Relaxed point defects in Dy2MgSnO6 (P21/c)

Each is one defect in a periodic cell, named by the atoms that it adds and removes. Nearby atoms may have rearranged, and its site needn't be the most stable one. Unless it was free, the lattice is the bulk crystal's, which may come from another functional.

One O vacancy (Dy16Mg8O47Sn8), relaxed in r2SCAN:
79
Lattice="-10.7262 0 0.0213 -5.2604 5.6702 7.8314 10.5207 0 -15.6628" pbc="T T T"
O 0.527 0.329 -13.755
O 5.878 0.285 -13.696
O 3.583 1.111 -12.239
Sn 5.23 0.003 -11.752
Sn -0.384 0.158 -11.786
O 0.93 1.74 -11.189
O 6.307 1.706 -11.243
Dy 2.369 0.36 -9.878
O -2.116 2.519 -9.798
O 3.246 2.528 -9.768
Dy 0.01 3.195 -9.766
Dy 5.352 3.206 -9.799
Dy -2.933 0.347 -9.716
O -3.823 4.538 -8.38
O -4.434 1.738 -8.322
O 0.931 1.72 -8.322
O 1.576 4.551 -8.337
Mg 5.236 0.014 -7.85
Sn -2.779 2.848 -7.843
Sn 2.591 2.805 -7.842
O -1.112 3.92 -7.36
O -1.77 1.117 -7.314
O 3.632 1.134 -7.266
O 4.225 3.933 -7.322
O -4.779 0.261 -5.855
O 0.588 0.293 -5.851
Dy -0.223 2.46 -5.886
O -3.408 3.124 -5.899
O 1.905 3.1 -5.903
Dy 2.711 5.201 -5.886
Dy -5.534 2.462 -5.847
Dy -2.688 5.315 -5.82
O -7.11 1.034 -4.358
O -1.713 1.103 -4.404
O -6.459 3.866 -4.414
O -1.074 3.951 -4.411
Sn -0.057 0.014 -3.903
Mg 2.621 2.809 -3.921
Mg -2.751 2.854 -3.924
O -3.869 4.634 -3.504
O -4.399 1.711 -3.44
O 0.966 1.724 -3.38
O 1.644 4.594 -3.45
Dy -8.172 0.384 -1.955
Dy -2.851 0.379 -1.982
Dy 0.06 3.22 -1.952
Dy -5.268 3.261 -2.033
O -0.703 5.397 -1.992
O -7.389 2.545 -1.935
O -2.057 2.542 -1.945
O -6.079 5.369 -1.907
O -4.354 1.741 -0.521
O -9.715 1.772 -0.471
O -9.094 4.537 -0.489
O -3.708 4.548 -0.54
Mg -0.005 0.001 -0.007
Sn -8.017 2.835 -0.006
Sn -2.706 2.823 0.006
Mg -5.362 5.658 0.007
O -1.041 3.934 0.448
O -7.027 1.103 0.522
O -6.392 3.944 0.531
O -1.66 1.132 0.604
Dy -10.724 2.497 1.861
Dy -5.466 2.456 1.949
Dy -2.551 5.3 1.944
O -8.633 3.128 1.95
O -3.332 3.119 1.959
Dy -7.899 5.303 1.977
O -11.688 3.889 3.384
O -6.308 3.945 3.427
Mg -7.973 2.846 3.933
Mg -2.654 2.927 3.941
Sn -10.685 5.642 3.912
O -9.007 4.579 4.4
O -3.658 4.594 4.413
O -11.315 5.358 5.856
O -5.979 5.384 5.867
Mg -10.626 5.669 7.833
